Relaxed structures from a DFT study of CuI adsorbed on Cu(111)

They can include metastable forms and reference structures, such as a clean host or a free molecule. Learned potentials proposed many of the starting structures, and made any amorphous part.

A slab (Cu65I), relaxed in rev-vdW-DF2 with the first 32 atoms held:
66
Lattice="10.2041 0 0 -5.102 8.837 0 0 0 22.5" pbc="T T F"
Cu 1.276 0.736 6
Cu 3.826 0.736 6
Cu 6.378 0.736 6
Cu 8.929 0.736 6
Cu 0 2.946 6
Cu 2.551 2.946 6
Cu 5.102 2.946 6
Cu 7.653 2.946 6
Cu -1.276 5.155 6
Cu 1.275 5.155 6
Cu 3.826 5.155 6
Cu 6.378 5.155 6
Cu -2.551 7.364 6
Cu 0 7.364 6
Cu 2.551 7.364 6
Cu 5.102 7.364 6
Cu 0 0 8.083
Cu 2.551 0 8.083
Cu 5.102 0 8.083
Cu 7.653 0 8.083
Cu -1.276 2.209 8.083
Cu 1.275 2.209 8.083
Cu 3.826 2.209 8.083
Cu 6.378 2.209 8.083
Cu -2.551 4.418 8.083
Cu 0 4.418 8.083
Cu 2.551 4.418 8.083
Cu 5.102 4.418 8.083
Cu -3.827 6.628 8.083
Cu -1.276 6.628 8.083
Cu 1.276 6.628 8.083
Cu 3.826 6.628 8.083
Cu -0.024 1.477 10.142
Cu 5.073 1.493 10.149
Cu -1.312 3.707 10.134
Cu 1.254 3.696 10.144
Cu 6.349 3.703 10.15
Cu -0.034 5.909 10.137
Cu 2.522 5.911 10.148
Cu 5.076 5.909 10.145
Cu 3.795 8.113 10.147
Cu 2.514 1.496 10.173
Cu 7.624 1.496 10.152
Cu 3.782 3.692 10.176
Cu -2.576 5.907 10.151
Cu -3.854 8.13 10.171
Cu -1.302 8.112 10.157
Cu 1.241 8.116 10.159
Cu -0.078 2.925 12.122
Cu 3.817 0.743 12.199
Cu 8.871 0.736 12.197
Cu 6.345 0.758 12.22
Cu 5.083 2.967 12.21
Cu 7.614 2.975 12.23
Cu -1.322 5.195 12.247
Cu 1.255 5.216 12.178
Cu 3.802 5.191 12.204
Cu 6.342 5.179 12.213
Cu -2.585 7.386 12.216
Cu -0.035 7.377 12.245
Cu 2.517 7.392 12.218
Cu 5.065 7.383 12.214
Cu 1.236 0.744 12.266
Cu 2.533 2.979 12.275
Cu 0.038 4.295 14.05
I 1.527 2.304 14.739

A slab (Cu65I), relaxed in rev-vdW-DF2 with the first 32 atoms held:
66
Lattice="10.2041 0 0 -5.102 8.837 0 0 0 22.5" pbc="T T F"
Cu 1.276 0.736 6
Cu 3.826 0.736 6
Cu 6.378 0.736 6
Cu 8.929 0.736 6
Cu 0 2.946 6
Cu 2.551 2.946 6
Cu 5.102 2.946 6
Cu 7.653 2.946 6
Cu -1.276 5.155 6
Cu 1.275 5.155 6
Cu 3.826 5.155 6
Cu 6.378 5.155 6
Cu -2.551 7.364 6
Cu 0 7.364 6
Cu 2.551 7.364 6
Cu 5.102 7.364 6
Cu 0 0 8.083
Cu 2.551 0 8.083
Cu 5.102 0 8.083
Cu 7.653 0 8.083
Cu -1.276 2.209 8.083
Cu 1.275 2.209 8.083
Cu 3.826 2.209 8.083
Cu 6.378 2.209 8.083
Cu -2.551 4.418 8.083
Cu 0 4.418 8.083
Cu 2.551 4.418 8.083
Cu 5.102 4.418 8.083
Cu -3.827 6.628 8.083
Cu -1.276 6.628 8.083
Cu 1.276 6.628 8.083
Cu 3.826 6.628 8.083
Cu -0.027 1.494 10.14
Cu 2.513 1.493 10.144
Cu 5.059 1.495 10.129
Cu 7.627 1.491 10.128
Cu -3.854 8.118 10.148
Cu -1.308 3.7 10.155
Cu 1.237 3.699 10.155
Cu 3.798 3.699 10.153
Cu 6.355 3.693 10.159
Cu -2.58 5.904 10.155
Cu -0.028 5.916 10.165
Cu 2.519 5.917 10.166
Cu 5.073 5.907 10.152
Cu -1.291 8.111 10.17
Cu 1.246 8.106 10.152
Cu 3.784 8.116 10.167
Cu 6.291 0.78 12.113
Cu 1.241 0.757 12.211
Cu 3.763 0.769 12.194
Cu 8.923 0.775 12.187
Cu -0.039 2.966 12.239
Cu 2.513 2.968 12.213
Cu 5.067 2.972 12.236
Cu -1.315 5.178 12.211
Cu 1.235 5.153 12.206
Cu 3.803 5.165 12.21
Cu 6.347 5.175 12.215
Cu -2.59 7.383 12.22
Cu 5.083 7.38 12.206
Cu 7.63 2.983 12.26
Cu -0.048 7.378 12.271
Cu 2.532 7.375 12.26
Cu 7.499 1.337 14.065
I 1.4 7.867 14.706
